Relaxed structures: TiTa3O6

One point defect at a time was put into TiTa3O6: Ta interstitial; H interstitial. The perfect cell has 40 atoms. Its lattice was held, and the atoms relaxed.

TiTa3O6 (R-3), relaxed in r2SCAN+D3(BJ):
{"group": "R-3", "cell": {"a": 7.875, "c": 14.386}, "sites": [["O", "18f", 0.0285, 0.2094, 0.6737], ["O", "18f", 0.0724, 0.2366, 0.1654], ["Ta", "18f", 0.0231, 0.2174, 0.4225], ["Ti", "6c", 0, 0, 0.2255]]}

A neutral Ta interstitial in TiTa3O6 (R-3), 40-atom cell, spin-polarized, relaxed in r2SCAN:
41
Lattice="-3.9522 6.8455 0 3.9522 6.8455 0 0 -4.5636 -9.6144" pbc="T T T"
O 1.155 1.408 -9.576
O -0.874 3.32 -9.471
O 1.64 4.323 -9.45
O -0.588 5.998 -9.476
Ta -0.922 -1.234 -8.305
Ta 1.65 -0.22 -8.297
Ta -0.634 1.479 -8.289
Ti 2.201 2.59 -8.159
Ti 0.023 4.624 -8.035
O 3.553 3.89 -7.287
O -2.289 1.821 -7.202
O -1.605 4.981 -7.166
O 1.259 5.73 -7.158
O -1.025 7.692 -7.171
O 0.43 2.987 -7.144
Ta 0.022 9.061 -6.26
Ta 0.694 -1.483 -6.055
Ta 1.016 1.3 -6.051
Ta -1.551 0.151 -6.04
O -2.991 3.518 -4.882
O 2.435 2.448 -4.848
O 0.665 7.649 -4.834
O -0.549 1.421 -4.657
O 3.052 5.585 -4.671
O -2.373 6.613 -4.659
Ta -0.918 7.78 -3.454
Ta 1.676 8.972 -3.463
Ta -0.649 10.605 -3.442
Ti 0.047 -0.006 -3.209
O -1.239 3.46 -2.388
O 1.637 4.019 -2.381
O -0.304 6.204 -2.359
O 1.267 1.099 -2.331
O -3.573 5.212 -2.334
O 2.414 7.362 -2.343
Ti 0.036 4.57 -1.489
Ta 0.699 7.664 -1.279
Ta -1.585 9.276 -1.253
Ta 0.984 10.451 -1.254
O 0.622 3.138 -0.083
O -1.555 4.805 -0.043

A neutral Ta interstitial in TiTa3O6 (R-3), 40-atom cell, spin-polarized, relaxed in PBEsol:
41
Lattice="-3.9282 6.8039 0 3.9282 6.8039 0 0 -4.5359 -9.5918" pbc="T T T"
O 1.135 1.363 -9.59
O -0.883 3.299 -9.458
O -0.573 5.982 -9.468
O 1.646 4.276 -9.44
Ta -0.928 -1.23 -8.286
Ta 1.652 -0.229 -8.287
Ta -0.616 1.493 -8.27
Ti 2.171 2.565 -8.16
Ti 0.039 4.579 -8.028
O -2.27 1.834 -7.194
O 3.494 3.87 -7.248
O -1.6 4.939 -7.156
O -1.031 7.652 -7.152
O 0.438 2.977 -7.081
O 1.238 5.725 -7.147
Ta 0.024 9.005 -6.231
Ta 0.683 -1.489 -6.046
Ta -1.553 0.164 -6.026
Ta 1.02 1.297 -6.027
O -2.95 3.5 -4.852
O 2.403 2.461 -4.819
O 0.655 7.588 -4.808
O 3.019 5.552 -4.66
O -2.353 6.559 -4.651
O -0.541 1.425 -4.643
Ta 1.675 8.904 -3.455
Ta -0.933 7.731 -3.45
Ta -0.629 10.561 -3.436
Ti 0.046 -0.008 -3.217
O -1.174 3.414 -2.38
O 1.626 4.048 -2.372
O -0.331 6.148 -2.359
O 1.244 1.12 -2.322
O -3.515 5.18 -2.319
O 2.386 7.29 -2.335
Ti 0.034 4.517 -1.482
Ta 0.688 7.594 -1.276
Ta -1.584 9.231 -1.242
Ta 0.996 10.394 -1.235
O 0.608 3.09 -0.086
O -1.53 4.796 -0.063

A neutral Ta interstitial in TiTa3O6 (R-3), 40-atom cell, spin-polarized, relaxed in r2SCAN+D3(BJ):
41
Lattice="-3.9376 6.8201 0 3.9376 6.8201 0 0 -4.5468 -9.591" pbc="T T T"
O 1.161 1.39 -9.57
O -0.581 5.981 -9.453
O -0.88 3.306 -9.449
O 1.635 4.301 -9.428
Ta -0.925 -1.23 -8.284
Ta 1.646 -0.228 -8.28
Ta -0.627 1.478 -8.275
Ti 2.203 2.568 -8.152
Ti 0.023 4.605 -8.014
O 3.532 3.875 -7.266
O -2.277 1.826 -7.19
O -1.011 7.649 -7.155
O 0.438 2.979 -7.124
O -1.602 4.949 -7.145
O 1.247 5.716 -7.136
Ta 0.022 9.025 -6.244
Ta 0.688 -1.482 -6.039
Ta -1.547 0.158 -6.025
Ta 1.02 1.297 -6.039
O -2.971 3.507 -4.868
O 2.42 2.451 -4.836
O 0.661 7.614 -4.82
O 3.031 5.567 -4.656
O -0.541 1.426 -4.644
O -2.36 6.582 -4.646
Ta 1.676 8.94 -3.454
Ta -0.922 7.752 -3.448
Ta -0.646 10.574 -3.434
Ti 0.046 -0.006 -3.204
O -1.221 3.442 -2.379
O 1.632 4.02 -2.373
O -0.32 6.178 -2.359
O 1.251 1.105 -2.322
O -3.548 5.199 -2.322
O 2.401 7.323 -2.337
Ti 0.038 4.565 -1.469
Ta 0.693 7.63 -1.277
Ta -1.586 9.246 -1.25
Ta 0.987 10.414 -1.249
O 0.613 3.109 -0.083
O -1.563 4.794 -0.044

A neutral H interstitial in TiTa3O6 (R-3), 40-atom cell, spin-polarized, relaxed in r2SCAN:
{"group": "R-3", "cell": {"a": 7.904, "c": 28.843}, "sites": [["H", "3b", 0, 0, 0.5], ["O", "18f", 0.0255, 0.2088, 0.913], ["O", "18f", 0.0278, 0.2091, 0.4132], ["O", "18f", 0.0762, 0.2385, 0.1675], ["O", "18f", 0.0774, 0.238, 0.6674], ["Ta", "18f", 0.0212, 0.2155, 0.0387], ["Ta", "18f", 0.0234, 0.2181, 0.5391], ["Ti", "6c", 0, 0, 0.1378], ["Ti", "6c", 0, 0, 0.3621]]}

A neutral H interstitial in TiTa3O6 (R-3), 40-atom cell, spin-polarized, relaxed in PBEsol:
{"group": "R-3", "cell": {"a": 7.856, "c": 28.775}, "sites": [["H", "3a", 0, 0, 0], ["O", "18f", 0.0277, 0.8174, 0.4131], ["O", "18f", 0.0298, 0.8187, 0.9133], ["O", "18f", 0.0724, 0.8346, 0.6675], ["O", "18f", 0.0732, 0.8356, 0.1674], ["Ta", "18f", 0.0231, 0.8053, 0.5387], ["Ta", "18f", 0.0251, 0.8048, 0.0392], ["Ti", "6c", 0, 0, 0.1373], ["Ti", "6c", 0, 0, 0.3627]]}

A neutral H interstitial in TiTa3O6 (R-3), 40-atom cell, spin-polarized, relaxed in r2SCAN+D3(BJ):
{"group": "R-3", "cell": {"a": 7.875, "c": 28.773}, "sites": [["H", "3b", 0, 0, 0.5], ["O", "18f", 0.0266, 0.2098, 0.9129], ["O", "18f", 0.0289, 0.2103, 0.4131], ["O", "18f", 0.0746, 0.238, 0.1676], ["O", "18f", 0.0757, 0.2375, 0.6675], ["Ta", "18f", 0.0218, 0.2162, 0.0387], ["Ta", "18f", 0.0238, 0.2187, 0.5392], ["Ti", "6c", 0, 0, 0.1378], ["Ti", "6c", 0, 0, 0.3622]]}
